Relaxed structures from a DFT study of randomly placed B atoms on Si sites in WSi2 (I4/mmm); 5.8 per 100 lattice sites, or 9% of the Si sites

They can include metastable forms, forms that only their symmetry keeps from distorting, and reference structures, such as a clean host or a free molecule. Many lattices were held, and may come from another functional. Learned potentials proposed many of the starting structures, and made any amorphous part.

A periodic cell (11 B, 115 Si and 63 W atoms), relaxed in PBEsol with the lattice free:
189
Lattice="-11.0869 4.7544 3.8973 6.3374 9.51 7.7987 1.5826 7.9109 -11.6793" pbc="T T T"
Si 1.568 7.907 -9.059
Si -4.686 11.027 -9.104
Si -1.638 11.024 -9.105
Si 1.57 11.074 -9.078
W -0.016 6.328 -7.774
W -3.16 9.493 -7.772
W -0.012 9.487 -7.767
W -6.325 12.653 -7.784
W -0.015 12.655 -7.787
Si -7.911 11.071 -6.483
Si 1.563 11.062 -6.484
Si -4.7 14.185 -6.459
Si -1.636 14.189 -6.458
Si 4.8 14.195 -6.454
Si 1.62 7.837 -6.444
Si -1.64 7.953 -6.416
Si -4.624 11.08 -6.422
Si -1.702 11.072 -6.422
Si -6.302 9.502 -5.172
Si -0.028 9.467 -5.158
Si 3.162 9.483 -5.184
Si -6.313 12.64 -5.176
Si -0.027 12.643 -5.184
Si 3.163 12.652 -5.181
Si -6.332 15.816 -5.179
Si -3.169 15.818 -5.173
Si 0.002 15.833 -5.18
Si 3.176 15.831 -5.179
Si -3.162 6.34 -5.133
Si -0.014 6.32 -5.141
B -3.178 9.514 -5.063
B -3.175 12.623 -5.054
W -1.6 4.772 -3.879
W -4.706 7.926 -3.886
W 1.573 7.87 -3.887
W -7.916 11.075 -3.886
W -4.701 11.063 -3.913
W -1.629 11.06 -3.911
W 1.57 11.067 -3.885
W -7.916 14.242 -3.88
W -4.736 14.219 -3.896
W -1.603 14.229 -3.894
W 1.581 14.246 -3.883
W 4.763 14.228 -3.897
W -1.594 7.85 -3.807
B -3.144 6.335 -2.687
B -0.032 6.337 -2.679
Si -0.011 3.202 -2.609
Si -3.118 9.431 -2.592
Si -0.075 9.414 -2.551
Si 3.142 9.489 -2.595
Si -6.378 12.596 -2.568
Si -0.01 12.644 -2.592
Si -3.172 12.653 -2.634
Si 3.156 12.653 -2.574
Si 0.004 15.839 -2.586
Si 3.173 15.837 -2.585
Si 6.32 15.842 -2.579
Si -6.284 15.868 -2.562
Si -3.222 15.881 -2.56
Si -3.23 18.955 -2.554
Si -9.397 9.51 -2.522
Si -6.424 9.488 -2.539
Si -1.595 4.926 -1.4
Si -4.676 4.829 -1.34
Si 1.518 4.819 -1.348
Si -4.687 7.881 -1.344
Si 1.513 7.861 -1.339
Si -4.748 11.051 -1.311
Si -1.589 11.071 -1.298
Si 4.749 11.094 -1.271
Si -4.756 14.236 -1.296
Si 4.745 14.245 -1.264
Si -1.584 14.256 -1.286
Si 1.586 14.253 -1.265
Si -1.571 17.426 -1.275
Si 1.648 17.477 -1.307
Si 4.705 17.467 -1.295
Si -1.583 20.583 -1.279
B -7.907 7.947 -1.187
B -1.582 7.915 -1.248
B -7.933 11.056 -1.178
Si 1.568 11.067 -1.247
B -4.75 17.415 -1.159
W -3.187 3.161 0.01
W -0.005 3.179 -0.011
W 3.161 6.337 -0.004
W -6.346 6.364 -0.024
W -3.141 6.373 -0.041
W -0.031 6.363 -0.042
W -9.482 9.521 -0.018
W -6.374 9.498 -0.039
W -3.15 9.49 -0.01
W 0 9.505 0.002
W 3.141 9.519 0.015
W -6.355 12.643 -0.012
W 3.136 12.644 0.046
W -3.167 12.669 0.008
W 0.018 12.651 0.023
W 6.333 12.678 0.024
W -6.321 15.849 -0.003
W 0.018 15.843 0.015
W 3.17 15.838 0.018
W -3.187 15.857 -0.007
W -3.19 18.991 -0.001
W 0.016 19.01 0.017
Si -1.576 7.932 1.246
B 1.583 11.091 1.215
Si -1.596 1.593 1.298
Si -7.901 4.751 1.291
Si -4.741 4.769 1.28
Si -1.601 4.751 1.263
Si 1.57 4.76 1.276
Si -7.929 7.938 1.251
Si -4.755 7.93 1.269
Si 1.574 7.925 1.28
Si -7.926 11.078 1.25
Si -4.755 11.072 1.283
Si -1.574 11.085 1.297
Si 4.686 11.152 1.342
Si -4.762 14.252 1.297
Si -1.564 14.261 1.302
Si -4.754 17.422 1.275
Si -1.571 17.428 1.312
Si 1.656 14.202 1.358
Si 4.696 14.212 1.354
Si 1.654 17.476 1.351
Si -9.494 6.35 2.596
Si -6.338 6.339 2.599
Si -3.159 6.341 2.585
Si -0.015 6.343 2.584
Si 3.162 6.344 2.605
Si -6.353 9.502 2.588
Si -3.154 9.501 2.596
Si 0.066 9.565 2.565
Si 3.107 9.583 2.558
Si 0.079 12.636 2.569
Si -6.352 12.677 2.602
Si -3.162 12.682 2.606
Si 6.342 12.704 2.611
Si 0.039 15.845 2.619
Si -3.168 15.851 2.616
Si -3.182 19.011 2.63
B 3.16 12.686 2.703
W 1.58 4.749 3.896
W -4.747 4.754 3.884
W -7.919 7.924 3.897
W -4.75 7.923 3.893
W -1.58 7.925 3.901
W 1.586 7.923 3.897
W 4.746 7.935 3.9
W -4.754 11.092 3.896
W -1.573 11.097 3.899
W 1.617 11.13 3.861
W 4.735 11.127 3.885
W -4.754 14.268 3.905
W -1.569 14.265 3.902
W 1.625 14.271 3.906
W -1.576 17.434 3.905
Si -9.497 6.335 5.188
Si -0.009 6.33 5.186
Si -6.34 9.502 5.196
Si -3.164 9.504 5.193
Si 0.022 9.526 5.182
Si 3.162 9.524 5.182
Si -6.352 12.696 5.196
Si -3.162 12.692 5.196
Si 0.033 12.698 5.188
Si 3.177 12.702 5.163
Si -3.109 15.913 5.235
Si -0.026 15.91 5.225
Si 4.743 7.932 6.503
Si -4.751 11.102 6.507
Si -1.567 11.101 6.505
Si 1.598 11.115 6.518
Si 4.741 11.125 6.497
Si -4.756 14.293 6.499
Si -1.563 14.269 6.503
W -6.337 9.505 7.791
W -3.165 9.511 7.799
W 0.03 9.533 7.805
W 3.15 9.533 7.809
W 6.332 9.513 7.795
W -3.167 12.683 7.799
W 0.034 12.671 7.807
W -3.146 15.874 7.785
B 1.598 11.118 8.976
Si -1.567 11.103 9.093
Si -4.753 14.28 9.087

A periodic cell (11 B, 115 Si and 63 W atoms), relaxed in PBEsol with the lattice free:
189
Lattice="-11.0805 4.7542 3.9071 6.3254 9.5025 7.8033 -1.5799 7.9141 -11.7003" pbc="T T T"
Si -1.582 7.928 -9.1
Si -7.958 11.031 -9.119
B -4.762 11.093 -8.935
W -6.308 9.534 -7.809
W -3.186 9.534 -7.811
W 0.006 9.508 -7.813
Si -4.754 7.94 -6.51
Si -1.526 7.984 -6.478
Si -11.015 11.042 -6.465
Si -1.538 11.047 -6.479
Si -7.897 11.109 -6.46
Si -4.788 11.149 -6.504
Si -7.774 14.239 -6.433
Si -4.863 14.263 -6.44
Si -3.156 6.346 -5.2
Si 0.008 6.336 -5.205
Si -6.339 9.532 -5.203
Si -3.172 9.523 -5.208
Si -9.473 12.683 -5.194
Si -3.177 12.69 -5.215
Si -0.004 12.684 -5.205
B -9.496 9.516 -5.075
B 0.01 9.492 -5.053
B -6.333 12.7 -5.064
B -6.321 15.82 -5.057
W -1.586 4.744 -3.903
W -7.932 7.942 -3.913
W -4.749 7.923 -3.901
W -1.562 7.939 -3.918
W -11.059 11.077 -3.908
W -7.917 11.102 -3.926
W -4.764 11.117 -3.915
W -1.562 11.068 -3.917
W 1.562 11.062 -3.92
W -7.868 14.262 -3.926
W -4.783 14.27 -3.935
W -1.585 14.263 -3.906
W 1.569 14.262 -3.905
W 1.569 17.419 -3.888
W -1.606 17.446 -3.84
Si -6.338 12.677 -2.652
Si -0.013 3.145 -2.604
Si -6.337 6.335 -2.602
Si -3.16 6.335 -2.6
Si 0.012 6.337 -2.604
Si -9.49 9.518 -2.645
Si -6.338 9.518 -2.609
Si -3.167 9.513 -2.612
Si 0.009 9.491 -2.622
Si -9.542 12.734 -2.578
Si -3.161 12.675 -2.618
Si -0.002 12.67 -2.61
Si 3.156 12.67 -2.614
Si -9.543 15.791 -2.575
Si -3.176 15.843 -2.611
Si 3.166 15.846 -2.612
Si -6.328 15.858 -2.639
Si -0.02 15.856 -2.61
Si -4.752 4.736 -1.278
Si -1.584 4.749 -1.284
Si -11.084 7.912 -1.292
Si -7.917 7.92 -1.289
Si -4.743 7.916 -1.285
Si -1.575 7.917 -1.284
Si 1.592 7.896 -1.265
Si -7.927 11.104 -1.305
Si -4.75 11.095 -1.298
Si -1.57 11.066 -1.289
Si 1.578 11.066 -1.287
Si -7.902 14.261 -1.303
Si -4.755 14.257 -1.305
Si -1.59 14.259 -1.291
Si 1.574 14.264 -1.292
Si -7.922 17.423 -1.303
Si 1.569 17.435 -1.297
Si -4.689 17.49 -1.326
Si -1.635 17.5 -1.323
Si -4.699 20.543 -1.31
W -3.173 3.158 -0.02
W -0.005 3.161 -0.005
W -9.493 6.329 0.003
W -6.326 6.33 0.004
W -3.162 6.343 0.01
W 0.02 6.348 0.019
W -9.496 9.502 0.01
W -6.332 9.506 -0.018
W -3.163 9.502 0.004
W 0.028 9.462 0.01
W 3.144 9.47 0.012
W -9.508 12.688 -0.018
W -6.333 12.667 0.007
W -3.164 12.654 0.004
W -0.002 12.656 0.008
W 3.152 12.655 0.006
W -6.326 15.848 0.008
W -3.17 15.842 0.006
W -0.015 15.849 0.01
W 3.166 15.847 0.008
W -6.339 19.013 0.002
W -3.163 19.017 0.024
B 1.595 7.903 1.165
Si -1.636 1.638 1.321
Si -7.896 4.739 1.301
Si -4.691 4.683 1.346
Si -1.641 4.706 1.335
Si 1.583 4.745 1.29
Si -7.846 7.975 1.34
Si -4.798 7.965 1.341
Si -1.515 7.971 1.345
Si -7.863 11.033 1.336
Si -4.8 11.019 1.334
Si -1.515 10.998 1.342
Si -7.918 14.247 1.298
Si -4.746 14.248 1.298
Si -1.589 14.246 1.302
Si 1.572 14.25 1.3
Si 4.745 14.252 1.294
Si -4.703 17.481 1.328
Si -1.634 17.495 1.328
Si 1.513 10.983 1.351
Si -0.015 3.184 2.606
Si -9.482 6.337 2.61
Si -6.314 6.319 2.618
Si -3.153 6.354 2.62
Si 0.051 6.408 2.568
Si 3.089 6.399 2.561
Si 3.094 9.439 2.591
Si -9.489 9.496 2.616
Si -3.162 9.492 2.619
Si -3.161 12.624 2.606
Si -0.004 12.641 2.618
Si 3.139 12.633 2.61
Si -6.336 12.656 2.612
Si -6.331 15.839 2.609
Si -3.169 15.842 2.606
Si -0.018 15.849 2.604
Si -6.335 19.008 2.611
B -6.33 9.491 2.769
B -0.023 9.507 2.839
W -4.733 4.733 3.882
W -11.075 4.753 3.904
W -7.902 4.76 3.908
W -1.602 4.751 3.892
W 1.581 4.762 3.892
W -7.879 7.937 3.891
W -4.765 7.938 3.887
W -1.541 7.965 3.907
W 1.539 7.987 3.9
W -1.547 11.026 3.911
W 1.548 11.006 3.916
W 4.709 11.047 3.91
W -7.908 11.075 3.906
W -4.772 11.055 3.896
W -4.748 14.239 3.909
W -1.589 14.237 3.908
W 1.573 14.244 3.903
W -4.74 17.435 3.897
B 0.001 9.494 4.921
B 3.125 9.498 5.041
Si -9.483 6.34 5.202
Si -0.011 6.352 5.183
Si 3.135 6.358 5.185
Si -3.222 9.432 5.243
Si -6.296 9.458 5.213
Si -3.157 12.621 5.209
Si 0.005 12.629 5.212
Si 3.14 12.635 5.209
Si -6.344 12.657 5.206
Si -6.353 15.815 5.209
Si -3.171 15.834 5.201
Si 1.55 8.077 6.412
Si 1.558 10.958 6.446
Si -7.89 7.922 6.5
Si -1.524 7.988 6.472
Si 4.677 7.977 6.469
Si -1.539 11.012 6.505
Si 4.685 11.016 6.477
Si -4.767 11.07 6.515
Si -4.749 14.236 6.519
Si -1.582 14.229 6.517
W -6.331 9.491 7.796
W -3.17 9.505 7.802
W -3.145 12.631 7.817
W -0.022 12.635 7.815
W -6.37 12.686 7.815
B -1.568 11.082 8.973
Si -4.762 11.093 9.101
Si 1.624 11.145 9.128
Si -4.749 14.234 9.107

A periodic cell (11 B, 115 Si and 63 W atoms), relaxed in PBEsol with the lattice free:
189
Lattice="-4.7536 -4.7587 11.7003 -9.4998 9.4998 -0.0042 -6.3334 -9.4965 -7.7895" pbc="T T T"
Si -7.888 -7.896 -6.509
Si -11.07 -4.745 -6.503
Si -14.274 -1.582 -6.501
Si -9.473 -6.318 -5.191
Si -6.302 -6.324 -5.201
Si -12.678 -3.163 -5.191
Si -9.487 -3.163 -5.2
Si -15.815 0.021 -5.192
Si -12.678 0.016 -5.196
W -11.078 -7.91 -3.899
W -7.903 -7.912 -3.888
W -11.084 -4.741 -3.893
W -7.881 -4.726 -3.913
W -4.742 -4.748 -3.928
W -17.412 -1.579 -3.896
W -14.261 -1.586 -3.914
W -11.087 -1.58 -3.899
W -7.888 -1.604 -3.916
W -14.219 1.617 -3.901
W -11.116 1.602 -3.912
Si -9.496 -9.501 -2.577
Si -12.67 -6.328 -2.595
Si -9.49 -6.332 -2.594
Si -6.308 -6.33 -2.605
Si -9.495 -3.163 -2.608
Si -6.296 -3.165 -2.639
Si -3.095 -3.243 -2.59
Si -15.803 -3.116 -2.569
Si -12.737 -3.106 -2.567
Si -15.766 -0.048 -2.56
Si -12.733 -0.042 -2.576
Si -9.512 0.012 -2.614
Si -6.319 -0.006 -2.613
Si -12.617 3.23 -2.599
Si -9.597 3.24 -2.588
Si -7.902 -7.932 -1.271
Si -7.903 -4.753 -1.295
Si -14.266 -4.742 -1.282
Si -11.095 -4.743 -1.29
Si -4.733 -4.745 -1.293
Si -17.416 -1.566 -1.262
Si -11.095 -1.578 -1.297
Si -7.898 -1.585 -1.301
Si -4.663 -1.549 -1.346
Si -1.622 -1.52 -1.338
Si -4.676 1.531 -1.336
Si -14.232 1.602 -1.287
Si -11.108 1.591 -1.297
Si -7.934 1.6 -1.305
Si -7.939 4.752 -1.308
Si -11.077 -7.916 -1.241
B -14.271 -1.571 -1.131
B -11.089 4.759 -0.996
W -12.644 -9.487 0.021
W -9.528 -9.478 0.041
W -12.655 -6.345 0.017
W -9.51 -6.349 0.016
W -6.326 -6.34 0.009
W -9.501 -3.166 0
W -6.314 -3.172 0.002
W -3.113 -3.211 -0.007
W -15.83 -3.144 -0.001
W -12.694 -3.144 -0.008
W -15.811 -0.014 -0.007
W -12.692 -0.013 -0.009
W -9.511 0.011 -0.003
W -6.325 0.002 -0.009
W -3.154 -0.003 0.002
W -12.619 3.219 0.009
W -9.557 3.213 -0.008
W -6.335 3.168 -0.01
W -9.551 6.298 -0.015
B -11.074 4.768 1.057
B -11.077 -7.939 1.224
Si -7.97 -7.998 1.345
Si -14.241 -7.919 1.306
Si -14.26 -4.752 1.307
Si -11.089 -4.759 1.299
Si -7.913 -4.77 1.3
Si -4.671 -4.815 1.336
Si -17.485 -4.684 1.336
Si -14.28 -1.575 1.274
Si -11.095 -1.577 1.294
Si -7.909 -1.584 1.292
Si -4.725 -1.612 1.285
Si -1.57 -1.581 1.281
Si -14.189 1.65 1.334
Si -7.942 1.603 1.288
Si -4.737 1.589 1.281
Si -11.163 1.657 1.329
Si -7.934 4.753 1.281
Si -10.969 -11.084 1.379
Si -17.558 -1.569 1.401
Si -12.571 -9.472 2.569
Si -12.604 -6.401 2.582
Si -9.542 -6.419 2.57
Si -6.35 -6.363 2.607
Si -15.846 -6.32 2.608
Si -12.688 -3.171 2.607
Si -9.501 -3.184 2.606
Si -6.316 -3.196 2.601
Si -3.094 -3.246 2.557
Si -15.86 -3.143 2.62
Si -15.841 -0.009 2.639
Si -12.692 -0.003 2.601
Si -9.52 0.018 2.596
Si -6.326 -0.002 2.596
Si -3.154 -0.005 2.596
Si -9.595 3.237 2.552
Si -6.341 3.17 2.597
Si -9.582 6.261 2.562
B -9.479 -9.53 2.736
B -12.687 3.155 2.732
B -19.008 -3.143 2.76
W -14.23 -11.079 3.904
W -11.032 -11.096 3.878
W -11.037 -7.966 3.851
W -7.918 -7.969 3.904
W -14.242 -7.922 3.902
W -14.254 -4.757 3.903
W -11.083 -4.766 3.903
W -7.926 -4.774 3.897
W -4.732 -4.782 3.882
W -20.559 -4.724 3.889
W -17.45 -4.727 3.891
W -14.28 -1.57 3.92
W -11.091 -1.589 3.899
W -7.919 -1.588 3.897
W -4.744 -1.596 3.897
W -17.437 -1.549 3.905
W -14.258 1.58 3.895
W -11.117 1.598 3.879
W -7.929 1.588 3.892
W -11.115 4.722 3.896
W -7.929 4.75 3.893
B -15.869 -0.012 5.128
Si -12.576 -9.451 5.216
Si -9.487 -9.516 5.218
Si -12.583 -6.421 5.218
Si -9.549 -6.438 5.23
Si -6.352 -6.356 5.194
Si -15.839 -6.324 5.191
Si -12.69 -3.176 5.197
Si -9.496 -3.192 5.201
Si -6.333 -3.193 5.196
Si -3.164 -3.172 5.192
Si -18.94 -3.098 5.204
Si -15.919 -3.088 5.231
Si -12.693 -0.002 5.191
Si -9.513 0.002 5.189
Si -6.324 0.001 5.193
Si -12.687 3.155 5.162
Si -9.517 3.17 5.18
Si -7.88 -7.991 6.458
Si -14.259 -4.75 6.495
Si -11.077 -4.769 6.51
Si -7.925 -4.781 6.538
Si -4.756 -4.77 6.511
Si -11.094 -1.599 6.505
Si -7.905 -1.591 6.509
Si -4.755 -1.591 6.525
Si -14.324 -1.55 6.463
Si -14.319 1.53 6.464
Si -11.11 1.585 6.498
Si -7.916 1.581 6.507
Si -11.094 4.75 6.496
B -17.425 -1.59 6.606
B -11.053 -7.927 6.65
W -15.878 -0.04 7.694
W -9.486 -6.362 7.797
W -6.357 -6.326 7.815
W -12.683 -3.169 7.8
W -9.478 -3.194 7.813
W -6.349 -3.195 7.812
W -3.171 -3.164 7.794
W -12.686 -0.011 7.795
W -9.504 -0.008 7.793
W -12.692 3.149 7.801
W -9.514 3.164 7.799
B -7.9 -4.78 8.947
Si -4.706 -4.704 9.125
Si -11.088 -1.6 9.092
Si -7.885 -1.585 9.097
Si -14.363 1.503 9.112
Si -11.107 1.582 9.09
Si -6.358 -3.206 10.369
Si -9.49 -0.012 10.397
Si -12.702 3.153 10.39
W -11.095 1.577 11.691
